Relaxed point defects in ScHS2 (Cmc21)

Each is one defect in a periodic cell, named by the atoms that it adds and removes. Nearby atoms may have rearranged, and its site needn't be the most stable one. Unless it was free, the lattice is the bulk crystal's, which may come from another functional.

One S vacancy (H12S23Sc12, charge +2), loosely relaxed in r2SCAN+rVV10:
47
Lattice="0 0 10.1733 -11.2335 0 0 -5.6168 -8.2974 5.0867" pbc="T T T"
H -1.906 -0.929 1.445
H -5.66 -0.794 1.448
H -9.403 -0.932 1.453
Sc -11.254 -3.111 2.591
Sc -7.541 -3.124 2.6
Sc -3.734 -3.124 2.6
S -9.41 -1.35 2.741
S -5.666 -1.301 2.703
S -1.911 -1.347 2.732
S -11.221 -7.029 5.021
Sc -13.089 -5.219 5.097
Sc -9.365 -5.231 5.096
Sc -5.609 -5.177 5.116
S -11.223 -3.387 5.142
S -3.714 -3.338 5.15
S -14.971 -6.956 5.25
S -7.448 -6.959 5.247
S -7.515 -3.34 5.153
H -9.393 -1.113 6.476
H -1.886 -1.118 6.467
S -13.04 -5.095 7.683
S -9.427 -5.089 7.683
S -5.623 -4.854 7.673
Sc -7.688 -3.354 7.658
Sc -3.559 -3.371 7.658
Sc -11.245 -3.151 7.677
S -9.332 -1.411 7.792
S -1.959 -1.412 7.782
H -11.212 -7.987 8.904
H -14.96 -7.366 9.085
H -7.436 -7.368 9.072
S -11.186 -7.016 9.976
Sc -5.597 -5.172 10.241
S -11.216 -3.434 10.225
S -7.473 -3.307 10.196
S -3.734 -3.308 10.191
Sc -13.18 -5.127 10.256
Sc -9.249 -5.143 10.257
S -14.946 -6.953 10.376
S -7.434 -6.956 10.364
H -11.175 -7.909 10.97
S -9.369 -4.982 12.746
S -13.132 -4.973 12.752
S -5.634 -4.899 12.761
H -11.221 -6.948 13.861
H -7.426 -7.354 14.126
H -14.989 -7.334 14.125

One Sc vacancy (H12S24Sc11, charge -3), relaxed in r2SCAN+rVV10:
47
Lattice="0 0 10.1733 -11.2335 0 0 -5.6168 -8.2974 5.0867" pbc="T T T"
H -5.65 -0.831 1.477
H -1.88 -0.755 1.457
H -9.414 -0.719 1.471
Sc -7.463 -3.178 2.596
Sc -3.815 -3.198 2.594
Sc -11.256 -3.107 2.568
S -9.393 -1.352 2.681
S -1.938 -1.358 2.673
S -5.657 -1.325 2.735
S -7.464 -6.949 5.148
Sc -13.209 -5.227 5.077
Sc -9.211 -5.214 5.078
S -11.236 -3.39 5.088
S -3.611 -3.266 5.079
S -7.624 -3.223 5.078
S -14.851 -7.056 5.16
S -11.181 -6.909 5.2
H -9.436 -1.026 6.441
H -1.885 -1.044 6.435
H -5.651 -0.945 6.448
Sc -3.809 -3.254 7.538
Sc -7.461 -3.236 7.542
S -13.108 -5.021 7.648
S -9.387 -5.01 7.646
Sc -11.254 -3.189 7.581
S -5.636 -4.968 7.677
S -9.401 -1.426 7.727
S -5.646 -1.383 7.722
S -1.919 -1.434 7.723
H -14.931 -7.303 9.029
H -7.479 -7.283 9.017
H -11.2 -7.363 9.068
Sc -13.123 -5.074 10.174
Sc -9.334 -5.068 10.173
Sc -5.615 -5.021 10.174
S -11.233 -3.278 10.167
S -7.534 -3.228 10.163
S -3.699 -3.239 10.156
S -14.96 -6.873 10.309
S -11.204 -6.861 10.323
S -7.46 -6.867 10.302
S -13.102 -4.956 12.703
S -9.396 -4.944 12.702
S -5.645 -4.902 12.658
H -11.178 -7.474 14.145
H -14.35 -7.713 14.264
H -7.948 -7.623 14.255

One Sc vacancy (H12S24Sc11, charge -2, atomic moments summing to 0.7 μB), loosely relaxed in r2SCAN+rVV10:
47
Lattice="0 0 10.1733 -11.2335 0 0 -5.6168 -8.2974 5.0867" pbc="T T T"
H -9.358 -0.863 1.435
H -1.928 -0.918 1.43
H -5.638 -0.94 1.451
Sc -11.25 -3.09 2.526
Sc -7.436 -3.201 2.594
Sc -3.825 -3.231 2.595
S -9.366 -1.369 2.693
S -5.646 -1.358 2.733
S -1.947 -1.38 2.698
Sc -13.133 -5.049 5.085
Sc -9.317 -4.969 5.076
S -11.251 -3.265 5.096
S -3.647 -3.284 5.092
S -7.568 -3.233 5.087
S -14.398 -7.199 5.193
S -8.01 -7.135 5.184
S -11.13 -6.931 5.274
H -1.898 -1.029 6.435
H -9.418 -0.988 6.453
H -5.641 -0.924 6.477
S -13.086 -4.986 7.637
S -9.389 -4.969 7.637
Sc -7.436 -3.216 7.572
Sc -3.822 -3.239 7.582
Sc -11.252 -3.132 7.641
S -5.637 -4.966 7.678
S -9.378 -1.395 7.737
S -1.933 -1.404 7.728
S -5.64 -1.363 7.752
H -14.907 -7.318 9.02
H -11.191 -7.348 9.044
H -7.502 -7.305 9.017
Sc -13.115 -5.095 10.179
Sc -9.342 -5.088 10.174
Sc -5.605 -5.056 10.179
S -11.232 -3.271 10.174
S -3.69 -3.263 10.176
S -7.53 -3.25 10.175
S -14.945 -6.896 10.302
S -11.198 -6.867 10.308
S -7.473 -6.889 10.302
S -13.077 -4.961 12.72
S -5.643 -4.95 12.676
S -9.406 -4.935 12.712
H -14.343 -7.581 14.074
H -8.109 -7.508 14.067
H -11.148 -7.455 14.199

One H vacancy (H11S24Sc12, charge -1), loosely relaxed in r2SCAN+rVV10:
47
Lattice="0 0 10.1733 -11.2335 0 0 -5.6168 -8.2974 5.0867" pbc="T T T"
H -5.647 -0.988 1.38
H -9.39 -0.936 1.424
H -1.899 -0.937 1.422
Sc -11.247 -3.17 2.54
Sc -7.5 -3.174 2.547
Sc -3.763 -3.171 2.547
S -9.399 -1.381 2.699
S -5.654 -1.376 2.673
S -1.906 -1.38 2.697
Sc -13.094 -5.165 5.105
Sc -9.344 -5.163 5.104
Sc -5.603 -5.145 5.104
S -7.484 -3.354 5.075
S -3.724 -3.351 5.077
S -11.223 -3.336 5.092
S -11.195 -6.955 5.164
S -14.945 -6.943 5.228
S -7.448 -6.942 5.229
H -9.387 -0.875 6.514
H -1.905 -0.875 6.522
S -5.626 -4.974 7.639
S -13.138 -4.931 7.633
S -9.353 -4.934 7.633
Sc -11.246 -3.143 7.624
Sc -7.398 -3.023 7.635
Sc -3.869 -3.015 7.634
S -5.649 -1.398 7.648
S -9.415 -1.342 7.78
S -1.888 -1.345 7.787
H -14.95 -7.37 9.014
H -11.203 -7.357 9.049
H -7.455 -7.372 9.014
Sc -13.087 -5.148 10.159
Sc -9.353 -5.147 10.16
Sc -5.605 -5.13 10.171
S -11.223 -3.305 10.181
S -7.49 -3.335 10.208
S -3.723 -3.334 10.204
S -14.948 -6.922 10.29
S -11.202 -6.907 10.325
S -7.452 -6.924 10.29
S -13.108 -4.984 12.722
S -9.383 -4.986 12.723
S -5.626 -5 12.724
H -11.204 -7.474 14.08
H -14.935 -7.416 14.132
H -7.464 -7.411 14.132

One interstitial S atom (H12S25Sc12, charge -2), loosely relaxed in r2SCAN+rVV10:
49
Lattice="0 0 10.1733 -11.2335 0 0 -5.6168 -8.2974 5.0867" pbc="T T T"
H -1.932 -1.324 1.001
H -5.552 -1.071 1.3
H -9.4 -0.664 1.53
S -1.965 -1.358 2.356
Sc -3.742 -3.231 2.599
Sc -11.273 -3.055 2.613
Sc -7.475 -3.1 2.605
S -5.58 -1.383 2.612
S -9.382 -1.272 2.74
S -7.457 -6.828 5.128
Sc -5.676 -5.23 5.149
Sc -13.052 -5.104 5.148
S -3.708 -3.312 5.114
Sc -9.234 -5.173 5.232
S -11.217 -3.294 5.167
S -7.424 -3.257 5.178
S -14.906 -6.912 5.258
S -11.17 -6.899 5.257
H -5.721 -1.024 6.637
H -9.363 -0.921 6.705
H -2.848 -0.234 6.688
S -13.098 -5.061 7.681
S -9.356 -4.992 7.747
S -5.503 -4.938 7.678
Sc -7.475 -3.25 7.719
Sc -11.252 -3.166 7.736
Sc -3.607 -3.116 7.701
S -5.653 -1.448 7.917
S -1.782 -1.581 8.022
S -9.327 -1.435 7.952
H -7.176 -6.912 8.351
H -11.345 -7.066 8.681
H -14.896 -7.601 9.269
S -7.308 -7.102 9.679
S -11.272 -7.103 10.026
Sc -13.048 -5.201 10.24
Sc -5.575 -5.248 10.205
S -11.115 -3.544 10.29
S -7.474 -3.483 10.266
S -3.733 -3.469 10.25
Sc -9.247 -5.457 10.361
S -14.901 -6.995 10.486
S -9.085 -7.385 12.175
S -13.062 -5.004 12.787
S -5.656 -4.992 12.75
S -9.393 -4.695 12.877
H -8.207 -7.174 13.211
H -14.919 -7.446 14.189
H -11.09 -7.331 14.152

One interstitial Sc atom (H12S24Sc13, charge +3), loosely relaxed in r2SCAN+rVV10:
49
Lattice="0 0 10.1733 -11.2335 0 0 -5.6168 -8.2974 5.0867" pbc="T T T"
H -9.401 -0.898 1.509
H -1.884 -0.78 1.553
H -5.623 -0.742 1.581
Sc -3.75 -3.072 2.57
Sc -11.289 -3.034 2.567
Sc -7.442 -3.02 2.562
S -9.386 -1.352 2.788
S -1.914 -1.255 2.818
S -5.606 -1.247 2.834
S -11.045 -7.11 4.589
S -7.612 -7.113 4.598
Sc -5.591 -5.266 5.115
Sc -13.13 -5.229 5.12
Sc -9.347 -5.097 5.097
S -3.749 -3.483 5.119
S -11.247 -3.429 5.112
S -7.45 -3.426 5.112
S -14.942 -7.042 5.216
H -5.502 -1.481 6.11
H -2.074 -1.477 6.103
H -9.41 -1.009 6.431
S -5.523 -1.362 7.463
S -2.024 -1.368 7.453
S -9.363 -5.012 7.633
Sc -11.222 -3.167 7.641
Sc -7.513 -3.148 7.636
S -5.687 -5.055 7.663
S -13.06 -5.047 7.663
Sc -3.761 -3.349 7.668
S -9.396 -1.38 7.732
H -14.933 -7.326 9.057
H -10.939 -7.725 9.592
H -7.704 -7.706 9.591
Sc -9.338 -4.943 10.144
Sc -5.58 -5.163 10.224
Sc -13.116 -5.148 10.226
S -11.27 -3.259 10.18
S -3.735 -3.303 10.182
S -7.42 -3.249 10.175
S -14.941 -6.927 10.352
S -11.056 -6.852 10.642
S -7.592 -6.85 10.654
Sc -9.37 -7.577 12.677
S -13.125 -4.893 12.743
S -9.353 -4.876 12.707
S -5.602 -4.88 12.739
H -11.756 -6.605 13.696
H -6.929 -6.643 13.677
H -14.933 -7.464 14.099

One interstitial H atom (H13S24Sc12, charge +1), loosely relaxed in r2SCAN+rVV10:
49
Lattice="0 0 10.1733 -11.2335 0 0 -5.6168 -8.2974 5.0867" pbc="T T T"
H -9.384 -1.215 1.354
H -5.617 -0.928 1.434
H -1.926 -0.93 1.427
Sc -3.744 -3.213 2.539
Sc -11.396 -3.142 2.539
Sc -7.334 -3.142 2.537
S -9.377 -1.577 2.654
S -5.588 -1.37 2.713
S -1.949 -1.365 2.708
Sc -13.108 -5.209 5.087
Sc -5.581 -5.209 5.088
S -11.216 -3.376 5.069
S -7.48 -3.374 5.065
S -3.731 -3.371 5.086
S -11.187 -6.965 5.248
S -7.46 -6.965 5.235
Sc -9.345 -5.19 5.186
S -14.944 -6.981 5.275
H -9.398 -0.907 6.46
H -5.648 -0.907 6.464
H -1.908 -0.922 6.458
S -13.102 -4.949 7.626
S -9.37 -4.94 7.628
S -5.638 -4.948 7.622
Sc -11.267 -3.087 7.607
Sc -7.48 -3.088 7.605
Sc -3.756 -3.145 7.604
S -9.394 -1.339 7.742
S -5.627 -1.332 7.747
S -1.923 -1.336 7.744
H -14.935 -7.286 8.868
H -7.518 -7.399 9.044
H -11.111 -7.416 9.053
Sc -13.104 -5.186 10.148
Sc -5.587 -5.185 10.145
Sc -9.343 -5.11 10.07
S -14.945 -6.981 10.182
S -11.23 -3.33 10.183
S -7.465 -3.326 10.182
S -3.73 -3.344 10.159
S -11.169 -6.907 10.306
S -7.485 -6.909 10.306
H -9.448 -6.424 12.565
S -9.378 -5.077 12.725
S -13.121 -5.032 12.704
S -5.608 -5.029 12.701
H -14.935 -7.46 14.179
H -11.209 -7.523 14.183
H -7.438 -7.498 14.16

One interstitial H atom (H13S24Sc12, charge -1), relaxed in r2SCAN+rVV10:
49
Lattice="0 0 10.1733 -11.2335 0 0 -5.6168 -8.2974 5.0867" pbc="T T T"
H -5.672 -0.96 1.444
H -1.852 -0.954 1.445
H -9.375 -0.929 1.601
Sc -11.065 -3.204 2.463
Sc -7.665 -3.201 2.464
Sc -3.749 -3.16 2.517
S -5.702 -1.456 2.699
S -1.829 -1.455 2.699
S -9.387 -1.294 2.903
Sc -13.084 -5.165 5.055
Sc -9.346 -5.182 5.149
Sc -5.609 -5.167 5.056
S -11.217 -3.361 5.069
S -7.481 -3.363 5.067
S -3.732 -3.346 5.071
S -14.943 -6.952 5.192
S -11.226 -6.962 5.285
S -7.431 -6.964 5.281
H -5.596 -0.913 6.424
H -1.941 -0.913 6.442
H -9.395 -0.937 6.458
S -13.134 -4.989 7.604
S -5.609 -4.988 7.605
Sc -11.253 -3.161 7.582
Sc -7.492 -3.158 7.581
Sc -3.757 -3.159 7.606
S -9.369 -4.945 7.695
S -9.396 -1.371 7.736
S -5.64 -1.357 7.698
S -1.915 -1.361 7.715
H -11.112 -7.221 8.981
H -7.556 -7.234 8.985
H -14.954 -7.379 9.058
S -11.392 -3.233 10.104
S -7.317 -3.238 10.101
Sc -13.085 -5.156 10.16
Sc -5.614 -5.157 10.163
S -3.734 -3.325 10.161
S -14.952 -6.912 10.327
S -11.136 -6.83 10.272
S -7.533 -6.834 10.273
Sc -9.354 -4.874 10.298
H -9.356 -3.286 11.51
S -13.082 -4.993 12.699
S -5.644 -4.991 12.702
S -9.365 -5.264 12.852
H -14.948 -7.389 14.085
H -11.198 -7.373 14.172
H -7.464 -7.388 14.171

S in place of one Sc atom (H12S25Sc11, charge +1), loosely relaxed in r2SCAN+rVV10:
48
Lattice="0 0 10.1733 -11.2335 0 0 -5.6168 -8.2974 5.0867" pbc="T T T"
H -1.928 -1.171 1.204
H -5.625 -1.058 1.292
H -9.322 -1.043 1.297
Sc -11.235 -3.182 2.512
Sc -7.464 -3.215 2.503
Sc -3.771 -3.217 2.514
S -1.912 -1.405 2.525
S -9.345 -1.413 2.594
S -5.634 -1.415 2.591
Sc -13.072 -5.073 5.084
Sc -9.407 -5.04 5.083
S -7.457 -3.327 5.082
S -3.752 -3.329 5.085
S -11.25 -3.228 5.085
S -11.204 -6.894 5.216
S -15.197 -6.777 5.341
S -7.279 -6.75 5.322
S -5.635 -5.18 5.354
H -5.635 -0.874 6.55
H -9.394 -0.757 6.645
H -1.88 -0.792 6.657
S -5.643 -4.942 7.441
S -13.113 -4.93 7.614
S -9.375 -4.913 7.612
Sc -11.252 -3.095 7.648
Sc -3.698 -3.051 7.611
Sc -7.568 -3.028 7.613
S -5.644 -1.344 7.821
S -9.421 -1.288 7.898
S -1.879 -1.296 7.918
H -14.931 -7.582 9.007
H -11.186 -7.457 8.953
H -7.451 -7.539 8.972
S -7.392 -3.483 10.116
S -3.796 -3.485 10.126
S -7.476 -7.068 10.244
S -11.189 -7.003 10.23
Sc -13.089 -5.237 10.154
Sc -9.331 -5.233 10.152
S -11.215 -3.412 10.175
S -14.903 -7.063 10.263
Sc -5.589 -5.348 10.349
S -13.11 -5.021 12.72
S -9.36 -5.02 12.721
S -5.622 -5.05 12.756
H -11.197 -7.279 14.095
H -15.406 -6.978 14.2
H -7.081 -6.924 14.175

S in place of one Sc atom (H12S25Sc11, charge -1), loosely relaxed in r2SCAN+rVV10:
48
Lattice="0 0 10.1733 -11.2335 0 0 -5.6168 -8.2974 5.0867" pbc="T T T"
H -1.767 -1.06 1.395
H -5.642 -0.866 1.419
H -9.548 -0.986 1.457
Sc -11.258 -3.154 2.55
Sc -7.485 -3.086 2.553
Sc -3.791 -3.111 2.559
S -9.435 -1.36 2.745
S -1.885 -1.361 2.7
S -5.652 -1.254 2.711
S -5.533 -6.355 4.483
Sc -13.118 -5.04 5.088
Sc -9.323 -5.001 5.089
S -11.239 -3.289 5.103
S -7.581 -3.254 5.055
S -3.628 -3.282 5.056
S -11.169 -6.873 5.159
S -15.017 -7.116 5.376
S -7.289 -7.056 5.367
H -5.647 -0.884 6.425
H -1.828 -0.784 6.55
H -9.466 -0.747 6.58
Sc -7.446 -3.151 7.544
Sc -3.814 -3.157 7.544
S -13.094 -4.941 7.627
S -9.393 -4.933 7.624
S -5.63 -4.899 7.601
Sc -11.25 -3.098 7.65
S -5.647 -1.314 7.704
S -9.387 -1.32 7.804
S -1.914 -1.323 7.788
H -14.929 -7.305 9.02
H -11.196 -7.326 9.037
H -7.487 -7.258 8.978
Sc -5.614 -4.979 10.063
S -7.567 -3.192 10.137
S -3.664 -3.213 10.14
Sc -13.129 -5.091 10.171
Sc -9.324 -5.077 10.17
S -11.235 -3.265 10.193
S -14.981 -6.848 10.29
S -11.203 -6.842 10.302
S -7.439 -6.841 10.262
S -5.653 -4.756 12.512
S -13.128 -4.974 12.724
S -9.367 -4.955 12.725
H -11.175 -7.278 14.044
H -14.75 -8.007 14.516
H -7.599 -7.95 14.53

S in place of one Sc atom (H12S25Sc11, charge -3), loosely relaxed in r2SCAN+rVV10:
48
Lattice="0 0 10.1733 -11.2335 0 0 -5.6168 -8.2974 5.0867" pbc="T T T"
H -9.401 -0.699 1.425
H -5.603 -0.75 1.405
H -1.65 -0.899 1.678
Sc -11.168 -3.143 2.6
Sc -7.429 -3.055 2.572
Sc -3.733 -3.113 2.605
S -9.368 -1.288 2.655
S -5.573 -1.215 2.672
S -1.78 -1.415 2.928
S -7.018 -6.47 4.352
Sc -9.077 -5.249 5.007
S -11.215 -6.788 5.132
Sc -13.198 -5.155 5.066
S -11.146 -3.41 5.096
S -3.615 -3.215 5.077
S -7.615 -3.102 5.051
S -14.809 -7.019 5.192
S -8.15 -7.69 5.505
H -9.42 -0.984 6.423
H -1.812 -0.922 6.432
H -5.545 -0.82 6.461
Sc -3.752 -3.176 7.533
Sc -7.412 -3.144 7.503
S -13.069 -4.963 7.64
S -9.286 -4.967 7.617
Sc -11.189 -3.165 7.558
S -5.599 -4.89 7.668
S -9.365 -1.371 7.712
S -1.839 -1.384 7.698
S -5.581 -1.299 7.722
H -11.154 -7.275 9.028
H -14.919 -7.206 9.004
H -7.382 -7.185 9.035
H -3.112 -0.17 9.628
Sc -9.282 -4.981 10.144
S -7.49 -3.138 10.129
Sc -13.065 -5.007 10.169
Sc -5.569 -4.916 10.157
S -11.2 -3.216 10.156
S -3.617 -3.143 10.167
S -14.923 -6.787 10.288
S -11.145 -6.792 10.291
S -7.404 -6.775 10.319
S -9.316 -4.883 12.643
S -5.587 -4.769 12.634
S -13.078 -4.926 12.685
H -11.252 -7.487 14.145
H -14.465 -7.604 14.197

S in place of one Sc atom (H12S25Sc11, charge -2, atomic moments summing to 0.7 μB), loosely relaxed in r2SCAN+rVV10:
48
Lattice="0 0 10.1733 -11.2335 0 0 -5.6168 -8.2974 5.0867" pbc="T T T"
H -9.444 -0.857 1.346
H -5.611 -0.769 1.423
H -1.615 -0.929 1.598
Sc -11.162 -3.154 2.584
Sc -7.401 -3.071 2.575
Sc -3.716 -3.089 2.588
S -9.349 -1.31 2.618
S -5.568 -1.222 2.695
S -1.76 -1.38 2.863
S -6.771 -6.476 4.515
Sc -13.229 -5.1 5.067
Sc -9.163 -5.128 5.054
S -11.162 -3.399 5.102
S -3.582 -3.156 5.078
S -7.646 -3.094 5.066
S -15.091 -6.893 5.181
S -11.292 -6.827 5.162
S -8.187 -7.61 5.366
H -9.415 -0.974 6.467
H -1.789 -0.851 6.488
H -5.557 -0.849 6.465
Sc -3.756 -3.169 7.548
Sc -7.39 -3.137 7.54
S -13.069 -4.972 7.63
S -9.284 -4.98 7.623
Sc -11.179 -3.171 7.596
S -5.584 -4.884 7.668
S -1.825 -1.386 7.727
S -5.57 -1.3 7.737
S -9.353 -1.369 7.755
H -14.908 -7.23 8.998
H -11.133 -7.326 9.058
H -7.372 -7.247 9.064
H -2.825 -0.149 9.379
Sc -13.063 -5.058 10.169
Sc -9.253 -5.048 10.167
Sc -5.554 -4.938 10.154
S -11.166 -3.265 10.174
S -7.492 -3.174 10.151
S -3.597 -3.167 10.165
S -14.92 -6.822 10.285
S -11.136 -6.824 10.316
S -7.372 -6.811 10.341
S -5.55 -4.773 12.634
S -13.073 -4.934 12.699
S -9.279 -4.939 12.7
H -14.892 -7.457 14.138
H -11.273 -7.35 14.088

S in place of one H atom (H11S25Sc12, charge +1), loosely relaxed in r2SCAN+rVV10:
48
Lattice="0 0 10.1733 -11.2335 0 0 -5.6168 -8.2974 5.0867" pbc="T T T"
H -5.693 -0.976 1.277
H -1.876 -0.932 1.422
H -9.37 -0.922 1.458
Sc -11.236 -3.153 2.571
Sc -7.487 -3.133 2.552
Sc -3.747 -3.125 2.555
S -5.645 -1.323 2.582
S -9.384 -1.377 2.733
S -1.882 -1.369 2.701
S -11.194 -6.97 5.134
Sc -13.082 -5.173 5.093
Sc -9.356 -5.198 5.129
Sc -5.555 -5.195 5.108
S -11.203 -3.354 5.119
S -7.445 -3.339 5.12
S -3.71 -3.335 5.091
S -14.917 -6.959 5.245
S -7.435 -6.925 5.25
S -6.286 -0.856 5.635
H -9.398 -0.958 6.534
H -1.852 -0.934 6.55
S -5.696 -1.281 7.544
S -13.125 -4.983 7.644
Sc -3.726 -3.136 7.602
S -9.369 -5.006 7.682
S -5.622 -4.917 7.654
Sc -11.251 -3.163 7.651
Sc -7.539 -3.156 7.656
S -9.406 -1.38 7.818
S -1.896 -1.365 7.831
H -11.167 -7.449 8.915
H -14.946 -7.353 9.042
H -7.437 -7.377 9.041
S -11.247 -7.028 10.204
Sc -5.588 -5.166 10.196
Sc -13.183 -5.097 10.189
Sc -9.245 -5.146 10.239
S -11.204 -3.442 10.207
S -7.473 -3.329 10.193
S -3.762 -3.291 10.169
S -7.432 -6.959 10.329
S -14.942 -6.936 10.33
S -13.118 -4.978 12.72
S -5.615 -4.949 12.74
S -9.335 -4.982 12.755
H -11.182 -7.242 13.989
H -14.933 -7.398 14.137
H -7.429 -7.372 14.145

S in place of one H atom (H11S25Sc12, charge +3), loosely relaxed in r2SCAN+rVV10:
48
Lattice="0 0 10.1733 -11.2335 0 0 -5.6168 -8.2974 5.0867" pbc="T T T"
H -9.44 -0.917 1.437
H -5.662 -0.757 1.359
H -1.94 -0.91 1.471
Sc -11.255 -3.12 2.599
Sc -7.534 -3.112 2.57
Sc -3.754 -3.109 2.572
S -5.669 -1.309 2.599
S -9.413 -1.344 2.721
S -1.907 -1.352 2.751
Sc -13.06 -5.175 5.124
Sc -9.363 -5.209 5.123
Sc -5.635 -5.195 5.114
S -11.214 -3.356 5.15
S -7.506 -3.312 5.119
S -11.218 -6.97 5.17
S -14.958 -6.9 5.24
S -3.761 -3.293 5.152
S -7.454 -6.95 5.285
S -5.437 -0.891 5.655
H -9.428 -0.965 6.559
H -1.885 -0.965 6.565
Sc -7.568 -3.216 7.642
S -5.552 -1.08 7.592
S -13.092 -5.017 7.697
S -9.375 -5.009 7.696
S -5.632 -4.911 7.675
Sc -3.677 -3.238 7.668
Sc -11.236 -3.136 7.688
S -9.351 -1.36 7.851
S -1.934 -1.363 7.858
H -11.239 -7.755 8.85
H -7.445 -7.374 9.05
H -14.948 -7.366 9.056
S -11.215 -7.18 10.13
Sc -5.607 -5.214 10.236
Sc -13.22 -5.08 10.247
Sc -9.223 -5.127 10.247
S -11.217 -3.479 10.229
S -7.457 -3.312 10.186
S -3.774 -3.298 10.201
S -7.458 -6.984 10.349
S -14.92 -6.965 10.352
S -13.147 -4.969 12.758
S -9.366 -4.986 12.753
S -5.632 -4.919 12.76
H -11.22 -7.137 14.005
H -14.962 -7.311 14.123
H -7.444 -7.365 14.167

S in place of one H atom (H11S25Sc12, charge -1), relaxed in r2SCAN+rVV10:
48
Lattice="0 0 10.1733 -11.2335 0 0 -5.6168 -8.2974 5.0867" pbc="T T T"
H -9.391 -1.012 1.352
H -5.673 -1.009 1.385
H -1.926 -1.006 1.355
Sc -11.251 -3.204 2.5
Sc -7.515 -3.249 2.502
Sc -3.759 -3.246 2.502
S -9.389 -1.431 2.634
S -1.924 -1.432 2.635
S -5.662 -1.455 2.658
S -7.525 -3.402 4.995
S -3.714 -3.394 4.997
S -11.224 -3.288 5.047
Sc -5.612 -5.173 5.057
Sc -13.107 -5.124 5.082
Sc -9.354 -5.146 5.08
S -14.941 -6.934 5.252
S -7.475 -6.944 5.252
S -11.231 -6.852 5.387
S -5.607 -1.415 6.524
H -9.387 -0.751 6.489
H -1.898 -0.765 6.491
S -5.627 -4.894 7.595
S -13.149 -4.832 7.592
S -9.324 -4.829 7.592
Sc -11.237 -3.08 7.579
Sc -7.345 -2.928 7.583
Sc -3.891 -2.94 7.583
S -9.376 -1.271 7.739
S -1.901 -1.277 7.744
S -5.618 -1.316 8.559
H -14.93 -7.399 8.913
H -11.241 -7.361 8.901
H -7.471 -7.401 8.911
Sc -5.612 -5.165 10.119
Sc -13.097 -5.117 10.099
Sc -9.359 -5.139 10.097
S -11.226 -3.287 10.139
S -14.937 -6.939 10.185
S -11.229 -6.863 10.159
S -7.477 -6.95 10.186
S -7.512 -3.388 10.181
S -3.728 -3.382 10.183
S -9.419 -5.059 12.679
S -5.633 -5.083 12.676
S -13.083 -5.046 12.683
H -14.931 -7.443 14.168
H -7.472 -7.446 14.166
H -11.231 -7.321 14.292

S in place of one H atom (H11S25Sc12, charge +2, atomic moments summing to 0.6 μB), loosely relaxed in r2SCAN+rVV10:
48
Lattice="0 0 10.1733 -11.2335 0 0 -5.6168 -8.2974 5.0867" pbc="T T T"
H -5.674 -0.884 1.334
H -1.888 -0.935 1.428
H -9.377 -0.907 1.47
Sc -7.492 -3.139 2.545
Sc -11.23 -3.134 2.584
Sc -3.732 -3.138 2.555
S -5.637 -1.342 2.606
S -9.371 -1.374 2.741
S -1.886 -1.371 2.709
S -11.19 -6.994 5.114
Sc -13.076 -5.195 5.087
Sc -9.361 -5.215 5.123
Sc -5.559 -5.213 5.094
S -11.202 -3.373 5.132
S -7.451 -3.319 5.122
S -3.707 -3.349 5.102
S -14.921 -6.966 5.25
S -7.439 -6.931 5.252
S -6.215 -0.777 5.648
H -9.449 -0.974 6.535
H -1.889 -0.973 6.523
S -5.781 -1.111 7.52
Sc -3.656 -3.251 7.607
Sc -7.595 -3.231 7.649
S -13.096 -5.02 7.662
S -9.398 -5.027 7.686
S -5.625 -4.896 7.65
Sc -11.256 -3.146 7.664
S -9.393 -1.378 7.824
S -1.954 -1.37 7.814
H -11.205 -7.514 8.879
H -7.441 -7.379 9.044
H -14.925 -7.375 9.051
S -11.214 -7.035 10.161
Sc -5.582 -5.198 10.205
Sc -13.196 -5.084 10.215
Sc -9.217 -5.117 10.247
S -11.202 -3.454 10.212
S -7.444 -3.305 10.174
S -3.763 -3.296 10.161
S -14.918 -6.956 10.34
S -7.444 -6.963 10.334
S -13.107 -4.988 12.725
S -9.334 -4.985 12.749
S -5.614 -4.951 12.736
H -11.146 -7.112 13.945
H -14.935 -7.387 14.136
H -7.434 -7.356 14.139

Sc in place of one S atom (H12S23Sc13, charge +1), loosely relaxed in r2SCAN+rVV10:
48
Lattice="0 0 10.1733 -11.2335 0 0 -5.6168 -8.2974 5.0867" pbc="T T T"
H -1.843 -1.301 1.03
H -5.639 -0.903 1.344
H -9.42 -0.926 1.362
S -1.855 -1.18 2.383
Sc -7.493 -3.076 2.522
Sc -3.752 -3.072 2.545
Sc -11.17 -3.158 2.56
S -5.624 -1.283 2.642
S -9.388 -1.307 2.658
S -7.48 -6.77 4.972
Sc -9.395 -4.961 5.038
Sc -5.61 -4.98 5.031
Sc -13.099 -5.088 5.094
S -11.292 -3.197 5.102
S -7.489 -3.206 5.087
S -3.748 -3.22 5.121
S -11.184 -6.84 5.156
S -15.028 -6.81 5.3
H -1.961 -1.103 6.449
H -9.376 -1.023 6.495
H -5.624 -1.038 6.48
Sc -7.56 -6.828 7.461
S -9.315 -5.059 7.614
S -13.125 -4.987 7.643
Sc -11.176 -3.224 7.644
Sc -7.478 -3.128 7.614
Sc -3.588 -3.037 7.654
S -9.355 -1.403 7.792
S -5.586 -1.438 7.771
S -1.748 -1.321 7.769
H -14.973 -7.355 9.013
H -11.244 -7.355 9.07
S -7.402 -6.858 9.943
S -7.481 -3.332 10.149
Sc -13.096 -5.147 10.196
Sc -9.414 -5.058 10.21
Sc -5.571 -5.059 10.233
S -11.267 -3.293 10.186
S -3.744 -3.295 10.151
S -14.998 -6.903 10.289
S -11.196 -6.91 10.349
H -6.979 -7.972 10.606
S -13.131 -4.884 12.733
S -9.329 -4.936 12.704
S -5.588 -4.888 12.717
H -11.149 -7.198 14.026
H -7.38 -7.749 14.181
H -15.091 -7.259 14.196
